Relaxed structures from a DFT study of N on O's site in amorphous InGaZnO4 of low density (5.53 g/cm³)

They can include metastable forms and reference structures, such as a clean host or a free molecule. Learned potentials proposed many of the starting structures, and made any amorphous part.

A periodic cell (Ga24In24NO95Zn24, charge -1), relaxed in HSE06:
168
Lattice="13.2654 0 0 0 13.2654 0 0 0 13.2654" pbc="T T T"
O 2.928 5.661 0.045
In 7.649 1.772 0.068
O 11.409 3.023 0.227
Ga 2.825 1.707 0.255
Zn 13.164 2.221 0.723
Zn 10.392 9.506 0.684
O 6.73 8.732 0.835
O 5.563 4.194 0.864
O 6.278 0.472 1.04
O 3.659 8.634 1.031
O 8.733 10.751 1.019
O 4.166 11.979 1.23
O 1.947 0.416 1.309
O 7.985 5.765 1.262
Zn 9.983 5.984 1.278
In 10.043 12.403 1.298
In 5.102 10.038 1.379
Ga 2.317 11.843 1.365
Zn 3.753 4.674 1.526
O 3.179 2.845 1.637
O 8.194 2.805 1.806
Ga 7.114 4.287 1.833
Ga 7.555 7.458 1.83
O 9.412 7.843 1.778
O 12.122 12.523 1.753
Zn 10.239 3.052 1.874
O 11.203 9.812 2.413
Ga 5.417 13.037 2.493
O 10.238 1.252 2.607
O 10.705 4.776 2.611
O 0.169 2.13 2.669
Zn 3.405 7.787 2.7
O 1.42 11.017 2.723
O 4.014 5.962 2.906
Zn 8.047 10.717 2.862
Zn 12.697 10.878 3.001
O 6.137 11.227 2.957
In 2.323 1.643 3.065
Ga 10.139 8.624 3.297
O 9.198 12.235 3.329
In 12.088 0.69 3.36
O 6.55 7.375 3.376
O 3.896 9.889 3.469
O 3.952 0.391 3.553
O 6.7 4.519 3.662
In 8.495 0.928 3.818
Ga 5.502 5.958 3.943
O 6.478 0.553 3.974
O 2.167 8.005 4.134
O 8.632 9.319 4.059
Ga 2.01 9.894 4.128
Ga 10.967 5.535 4.227
O 11.189 7.384 4.161
Zn 0.029 3.186 4.508
Ga 5.209 10.618 4.514
O 12.227 12.285 4.547
O 0.057 9.742 4.606
O 1.922 2.808 4.664
O 8.992 2.677 4.921
Zn 10.264 11.816 4.949
Ga 7.995 4.233 4.974
Zn 7.319 8.224 4.991
Ga 4.978 0.485 5.118
O 11.945 1.901 5.133
O 12.45 4.845 5.125
O 9.313 5.552 5.078
O 4.77 6.116 5.604
In 2.885 6.959 5.722
In 12.069 8.484 5.706
O 5.8 9.4 5.703
O 2.12 10.914 5.723
O 4.887 12.003 5.74
O 9.445 0.179 5.855
O 10.841 10.309 5.95
Ga 10.364 1.852 5.969
In 0.025 11.313 6.061
O 4.573 1.906 6.162
In 2.983 3.346 6.347
O 1.98 5.191 6.37
O 7.071 4.227 6.534
O 0.245 7.267 6.547
Ga 0.161 5.466 6.575
Ga 9.164 6.518 6.749
N 7.471 7.234 6.675
Zn 6.036 5.83 7.142
O 10.561 7.711 7.102
In 3.662 10.79 7.094
O 2.945 8.418 7.218
O 1.489 2.371 7.455
Zn 8.57 0.385 7.616
O 12.939 9.843 7.588
O 7.161 1.746 7.741
Ga 5.491 2.503 7.712
O 9.778 5.081 7.746
In 6.403 8.772 7.662
In 9.992 9.608 7.676
O 10.016 2.09 7.77
O 4.461 4.082 7.776
Zn 1.044 8.548 7.761
O 13.028 12.442 7.873
In 8.398 3.492 7.997
O 8.046 10.045 7.967
O 12.955 4.796 8.246
O 2.793 12.31 8.217
In 1.234 0.524 8.335
O 4.827 9.895 8.605
O 5.399 7.068 8.731
Ga 0.703 3.373 8.836
Ga 12.616 10.989 9.024
O 4.825 1.566 9.152
In 3.48 7.89 9.223
In 11.05 5.454 9.288
O 10.828 10.586 9.316
O 7.994 12.841 9.261
O 13.052 1.879 9.483
Zn 11.078 2.108 9.465
O 7.26 4.158 9.483
Zn 3.798 4.705 9.47
O 1.458 8.59 9.624
Zn 7.917 10.875 9.626
Zn 6.325 0.54 9.675
O 2.162 3.447 9.942
Ga 3.249 12.405 9.995
O 2.667 6.168 10.22
O 2.117 0.556 10.287
O 11.734 7.191 10.274
O 11.015 3.787 10.479
O 9.257 6.134 10.546
O 5.043 12.356 10.473
Zn 3.681 2.085 10.569
Zn 6.156 7.398 10.566
O 10.23 0.867 10.656
In 0.531 7.075 10.733
O 6.961 9.257 10.657
O 13.254 11.024 10.744
In 5.052 10.22 10.783
O 2.988 10.776 10.818
Ga 7.967 4.905 10.944
Ga 8.746 13.193 11.113
Zn 0.664 1.487 11.215
O 4.375 8.252 11.153
Zn 10.521 10.498 11.204
O 4.298 3.925 11.31
O 8.698 11.345 11.342
Ga 1.424 10.087 11.457
O 7.066 0.649 11.604
O 0.226 5.227 11.567
Ga 10.354 7.177 11.594
O 6.544 5.933 11.664
In 2.139 4.507 11.801
O 7.484 3.571 12.246
Zn 11.769 4.5 12.195
O 1.281 8.402 12.226
O 9.769 8.826 12.155
O 3.993 1.127 12.298
Zn 10.872 1.53 12.342
Ga 5.755 4.387 12.319
O 12.724 0.793 12.545
In 7.753 9.858 12.61
In 5.382 12.884 12.602
O 1.433 2.645 12.681
In 3.148 7.563 12.665
O 5.812 10.837 12.715
O 10.938 6.105 12.93
O 11.124 11.124 12.911
In 12.885 12.091 13.027
O 9.328 0.496 13.122
O 1.439 11.206 13.098
